Relaxed structures: Fm-3m Pt(100) on P4/mmm FePt(101)

5 cells of Pt(100) on 3 of FePt(101), with [011] along [010]; the film is strained by −0.7% and −2.0% in the plane and +2.2% along its normal. The learned potential PET-MAD placed the film on the substrate, for up to three pairs of terminations. DFT then relaxed up to 6 Å on each side of the interface, with the rest of the substrate held and the rest of the film rigid, and the same atoms of each slab alone.

The interface (Fe18Pt48), relaxed in r2SCAN+rVV10:
66
Lattice="2.7272 0 0 0 13.8115 0 0 0 38.4" pbc="T T F"
Fe 0 1.13 7.564
Pt 1.364 3.432 7.564
Fe 0 5.734 7.564
Pt 1.364 8.036 7.564
Fe 0 10.338 7.564
Pt 1.364 12.64 7.564
Pt 1.364 0.444 9.761
Fe 0 2.746 9.761
Pt 1.364 5.048 9.761
Fe 0 7.349 9.761
Pt 1.364 9.651 9.761
Fe 0 11.953 9.761
Pt 1.364 2.059 11.958
Fe 0 4.361 11.958
Pt 1.364 6.663 11.958
Fe 0 8.965 11.958
Pt 1.364 11.267 11.958
Fe 0 13.569 11.958
Fe 0.016 10.536 14.047
Fe 2.717 1.321 14.129
Pt 1.373 8.248 14.138
Pt 1.34 3.666 14.177
Fe 2.711 5.962 14.213
Pt 1.375 12.849 14.188
Pt 1.406 9.984 16.218
Fe 2.679 3 16.346
Fe 0.04 7.598 16.305
Pt 1.335 0.692 16.388
Pt 1.331 5.276 16.45
Fe 0.046 12.237 16.391
Fe 0.044 9.26 18.304
Pt 1.24 2.419 18.48
Pt 1.458 7.074 18.529
Pt 1.497 11.498 18.54
Fe 2.554 0.06 18.686
Fe 2.568 4.719 18.725
Pt 1.387 9.229 20.455
Pt 0.874 1.013 20.785
Pt 0.876 3.723 20.8
Pt 0.402 6.409 20.844
Pt 0.407 12.153 20.822
Pt 1.892 10.62 22.738
Pt 1.9 7.906 22.775
Pt 2.117 2.357 22.852
Pt 1.953 5.131 22.89
Pt 1.933 13.396 22.877
Pt 0.574 9.273 24.787
Pt 0.557 11.992 24.838
Pt 0.621 0.966 24.854
Pt 0.627 3.747 24.856
Pt 0.567 6.539 24.852
Pt 1.955 2.361 26.831
Pt 1.955 5.124 26.831
Pt 1.955 7.886 26.831
Pt 1.955 10.648 26.831
Pt 1.955 13.411 26.831
Pt 0.591 0.98 28.833
Pt 0.591 3.742 28.833
Pt 0.591 6.505 28.833
Pt 0.591 9.267 28.833
Pt 0.591 12.029 28.833
Pt 1.955 2.363 30.785
Pt 1.955 5.126 30.785
Pt 1.955 7.888 30.785
Pt 1.955 10.65 30.785
Pt 1.955 13.413 30.785

The strained slab of Fm-3m Pt(100) alone (Pt30), relaxed in r2SCAN+rVV10:
30
Lattice="2.7272 0 0 0 13.8115 0 0 0 23.04" pbc="T T F"
Pt 0.499 0.834 6.586
Pt 0.497 3.596 6.585
Pt 0.497 6.359 6.586
Pt 0.498 9.121 6.586
Pt 0.499 11.883 6.586
Pt 1.862 2.215 8.54
Pt 1.861 4.977 8.54
Pt 1.862 7.739 8.541
Pt 1.863 10.501 8.541
Pt 1.863 13.264 8.541
Pt 0.499 0.832 10.525
Pt 0.499 3.594 10.525
Pt 0.499 6.356 10.525
Pt 0.499 9.119 10.525
Pt 0.5 11.881 10.525
Pt 1.864 2.212 12.518
Pt 1.864 4.974 12.518
Pt 1.864 7.736 12.518
Pt 1.864 10.499 12.518
Pt 1.864 13.261 12.518
Pt 0.5 0.83 14.52
Pt 0.5 3.592 14.52
Pt 0.5 6.355 14.52
Pt 0.5 9.117 14.52
Pt 0.5 11.88 14.52
Pt 1.864 2.214 16.472
Pt 1.864 4.976 16.472
Pt 1.864 7.738 16.472
Pt 1.864 10.501 16.472
Pt 1.864 13.263 16.472
